Relaxed structures: amorphous B36Ca36Al28 oxide

A learned potential made each cell by melting and quenching, and DFT then relaxed it at 0 K.

A cell of the glass, with its volume free (Al12B16Ca16O58), relaxed in r2SCAN+rVV10:
102
Lattice="10.8351 0 0 0 10.8351 0 0 0 10.8351" pbc="T T T"
Ca 3.766 3.622 0.031
O 3.118 5.877 0.541
O 5.501 2.117 0.589
O 5.57 10.064 0.794
Ca 6.357 7.915 0.963
O 1.226 3.467 1.142
Ca 3.237 9.003 1.349
O 0.799 9.209 1.292
B 7.37 4.857 1.359
Al 5.974 0.731 1.56
Al 8.588 10.139 1.679
O 7.673 0.76 1.908
B 1.766 2.389 1.874
O 6.815 5.911 1.926
Ca 9.556 2.011 2.112
O 3.096 2.419 2.107
Ca 1.557 5.671 2.134
O 0.916 1.376 2.163
O 8.017 3.874 2.151
O 7.897 8.731 2.371
Al 0.874 10.431 2.676
O 9.893 10.585 2.707
O 4.923 7.925 2.797
O 2.593 7.422 3
O 10.376 6.153 3.078
O 2.717 10.536 3.08
O 5.362 1.016 3.18
Al 3.629 1.173 3.275
B 3.837 7.45 3.478
B 7.946 3.762 3.554
Ca 9.77 8.241 3.581
O 8.951 2.941 4.049
Ca 6.467 6.695 4.033
B 10.687 5.517 4.223
Ca 6.969 10.26 4.191
O 0.869 4.554 4.301
O 0.687 9.598 4.315
O 7.018 4.301 4.377
O 3.493 2.066 4.788
O 4.148 6.999 4.795
O 8.075 8.472 5.124
O 10.55 0.709 5.335
Ca 5.749 2.346 5.267
Al 9.33 1.923 5.445
Ca 2.851 9.585 5.448
B 0.163 10.231 5.429
O 10.122 5.754 5.476
O 5.187 10.417 5.542
O 7.785 1.096 5.703
B 2.668 1.958 5.881
B 3.24 6.786 5.875
O 2.132 7.494 6.022
Al 0.518 4.232 6.058
O 6.91 6.819 6.309
B 7.815 7.881 6.342
O 2.151 3.208 6.37
Ca 8.134 4.903 6.441
O 2.4 0.805 6.49
O 10.056 3.109 6.549
O 0.291 9.628 6.629
O 3.743 5.899 6.804
B 5.317 10.095 6.851
O 4.918 3.551 7.075
Ca 0.152 7.377 7.215
Al 3.333 4.27 7.258
O 1.103 5.201 7.449
O 4.617 9.057 7.427
Al 7.494 1.083 7.483
O 7.14 2.846 7.505
O 8.412 8.242 7.523
O 6.105 0.034 7.732
Ca 0.439 0.812 7.652
Ca 5.38 6.979 7.995
B 5.964 3.524 8.085
O 9.058 0.819 8.235
O 9.219 5.726 8.186
O 6.525 4.863 8.514
B 1.346 4.579 8.649
O 2.668 4.272 8.913
Al 8.7 7.182 8.947
Ca 8.851 3.793 9.114
O 5.401 2.864 9.267
O 0.335 4.136 9.448
Ca 4.807 10.018 9.546
O 0.757 10.403 9.603
O 10.151 7.856 9.696
O 1.728 1.689 9.812
O 7.125 6.851 9.759
O 7.213 1.442 9.883
B 6.563 5.472 9.878
B 1.853 0.309 10.038
Al 8.846 0.801 9.958
B 6.1 2.156 10.204
O 5.168 5.497 10.352
O 4.348 7.745 10.361
Al 0.573 2.779 10.491
O 2.965 10.617 10.532
O 9.799 2.13 10.635
Al 10.725 9.224 10.599
B 4.153 6.428 10.711
O 7.397 4.624 10.804
O 9.14 10.14 10.833

A cell of the glass, with its volume free (Al12B16Ca16O58), relaxed in r2SCAN+rVV10:
102
Lattice="10.9074 0 0 0 10.9074 0 0 0 10.9074" pbc="T T T"
B 0.405 1.447 0.139
B 2.173 10.6 0.14
O 1.386 9.49 0.27
O 1.685 0.963 0.434
Ca 3.679 2.246 0.448
O 6.506 8.315 0.491
Al 8.353 5.025 0.681
O 7.331 1.104 0.762
Ca 2.629 7.375 0.794
O 10.303 1.032 0.998
Al 10.696 8.912 0.997
B 6.869 2.308 1.251
O 7.672 3.461 1.296
O 0.66 5.044 1.695
O 0.34 7.4 1.744
O 5.602 2.358 1.778
B 10.667 6.12 1.824
B 6.757 7.967 1.833
O 9.31 5.956 1.881
O 2.443 3.482 1.97
B 2.048 4.774 2.097
B 10.632 0.424 2.234
O 3.695 0.342 2.271
O 3.338 8.815 2.307
O 2.84 5.831 2.424
O 6.345 6.751 2.371
O 10.533 9.978 2.364
Ca 5.98 10.855 2.377
O 7.367 8.905 2.599
B 3.19 10.093 2.776
O 0.176 1.189 3.255
Ca 5.816 4.027 3.282
Ca 4.43 7.083 3.472
Ca 2.535 1.852 3.659
Ca 0.957 8.294 3.862
Ca 8.127 7.036 4.026
O 2.474 10.22 3.996
O 5.111 9.458 4.274
O 6.944 0.011 4.533
O 10.301 6.942 4.514
O 4.245 2.913 4.608
O 7.147 5.132 4.771
Al 10.899 0.725 4.936
B 6.355 9.703 4.871
O 7.121 2.812 5.144
O 4.2 5.225 5.088
O 3.016 7.798 5.201
Al 3.591 9.464 5.175
O 0.026 9.894 5.292
Al 7.761 1.231 5.526
B 4.103 3.879 5.531
B 7.123 4.114 5.636
O 9.477 1.326 5.672
O 6.813 8.748 5.706
O 1.367 1.451 5.755
O 1.588 5.412 6.052
Al 3.103 6.25 6.05
Al 10.211 6.868 6.217
O 3.635 10.543 6.492
B 0.324 9.497 6.556
O 8.581 7.08 6.742
O 3.936 3.613 6.892
O 0.28 8.185 6.921
Al 2.199 0.478 6.97
O 6.89 4.287 7.025
B 0.815 4.899 7.034
O 7.276 0.673 7.117
O 10.524 5.488 7.303
Al 7.351 8.17 7.278
O 0.793 10.402 7.517
O 3.752 6.364 7.617
Ca 10.446 1.974 7.714
Ca 5.129 0.997 7.786
O 1.15 3.797 7.809
B 7.292 3.27 7.987
B 8.117 10.901 7.996
Al 2.771 3.163 8.143
O 8.629 3.22 8.14
O 8.048 9.543 8.098
O 2.798 1.445 8.255
Ca 8.539 5.59 8.543
O 6.587 7.237 8.546
Ca 5.116 4.841 8.688
O 6.329 2.791 8.807
O 8.91 0.615 8.907
Al 3.25 7.156 9.028
O 3.2 8.908 9.039
Ca 0.555 8.635 9.117
O 5.302 10.189 9.213
B 4.057 9.858 9.562
O 3.277 3.78 9.68
O 1.67 6.736 9.704
O 0.18 2.243 10.011
Ca 0.862 4.571 10.144
Al 6.129 7.059 10.235
Ca 8.769 2.403 10.317
O 4.414 6.699 10.272
O 9.555 4.64 10.386
Ca 7.833 9.953 10.425
O 7.069 5.617 10.542
O 9.709 8.762 10.546
O 3.456 10.647 10.59

A cell of the glass, with its volume free (Al12B16Ca16O58), relaxed in r2SCAN+rVV10:
102
Lattice="10.6542 0 0 0 10.6542 0 0 0 10.6542" pbc="T T T"
O 2.636 7.19 0.202
Al 4.866 9.747 0.245
O 8.253 1.331 0.332
Al 1.031 8.019 0.296
O 6.608 10.251 0.331
O 3.754 2.463 0.407
Ca 2.681 4.615 0.447
O 8.906 4.464 0.592
O 0.897 9.726 0.842
O 3.24 10.215 0.909
Ca 6.225 2.093 1.006
O 6.479 4.541 1.003
B 1.951 10.573 1.125
O 10.507 7.157 1.206
B 7.765 4.906 1.252
Ca 10.204 2.18 1.423
O 4.942 8.468 1.594
O 1.703 1.139 1.746
O 0.65 4.339 1.655
Al 9.967 5.578 1.717
Al 3.6 7.348 1.713
O 4.078 5.703 1.973
Al 3.209 2.041 2.078
O 8.103 5.812 2.244
O 4.58 1.246 2.752
O 2.834 3.564 2.833
O 2.401 8.026 2.756
O 8.149 2.658 2.933
Ca 6.496 7.414 2.907
Ca 10.552 9.198 2.988
O 9.725 0.814 3.213
B 8.499 1.39 3.313
Al 1.217 4.32 3.357
Ca 3.839 9.763 3.461
Al 3.83 5.039 3.577
O 10.31 5.496 3.564
O 8.25 8.963 3.604
O 7.427 0.612 3.811
B 7.252 9.871 3.827
O 6.015 9.458 4.211
Ca 7.89 4.615 4.349
O 4.226 6.782 4.303
O 0.464 3.104 4.384
O 2.215 5.427 4.352
Al 2.373 7.251 4.358
O 1.534 10.169 4.395
B 10.303 6.504 4.526
O 0.544 7.51 4.545
Ca 5.585 1.652 4.639
O 4.86 3.959 4.604
O 6.754 6.4 4.889
Ca 0.261 0.927 5.434
B 10.45 3.516 5.486
O 9.307 6.427 5.465
O 2.86 8.574 5.486
B 1.871 9.566 5.601
O 9.282 2.755 5.714
Al 5.271 6.713 5.749
Ca 7.773 8.248 5.906
O 6.952 2.941 6.001
B 4.62 4.116 5.956
O 4.05 0.775 6.208
O 0.112 4.479 6.345
B 3.278 1.891 6.422
O 1.995 2.186 6.449
B 8.131 2.523 6.438
O 4.564 5.302 6.585
O 4.178 3.039 6.737
O 9.226 10.319 6.71
O 1.429 9.957 6.817
O 5.66 7.917 6.927
Al 9.829 5.894 7.075
B 8.125 0.23 7.223
Ca 2.226 4.599 7.25
Ca 3.99 9.361 7.358
O 6.891 10.368 7.375
O 8.229 1.68 7.561
O 0.715 6.472 7.617
O 8.576 7.154 7.886
Ca 5.779 1.73 7.954
O 8.685 4.876 8.051
O 2.777 7.353 8.116
B 1.406 7.41 8.287
B 8.035 6.027 8.483
Ca 0.031 10.324 8.69
Ca 6.963 8.537 8.934
O 1.687 3.721 9.244
O 0.813 8.241 9.213
O 2.393 1.423 9.366
B 1.354 2.419 9.391
Ca 8.727 3.033 9.408
O 6.388 3.195 9.432
O 7.025 6.108 9.38
Al 3.831 7.114 9.482
O 4.755 8.591 9.546
O 0.104 1.919 9.618
O 4.624 0.682 9.7
O 4.377 5.485 9.707
O 8.623 9.975 9.701
Al 5.954 4.793 9.939
B 3.586 1.508 10.042
B 7.881 0.067 10.558
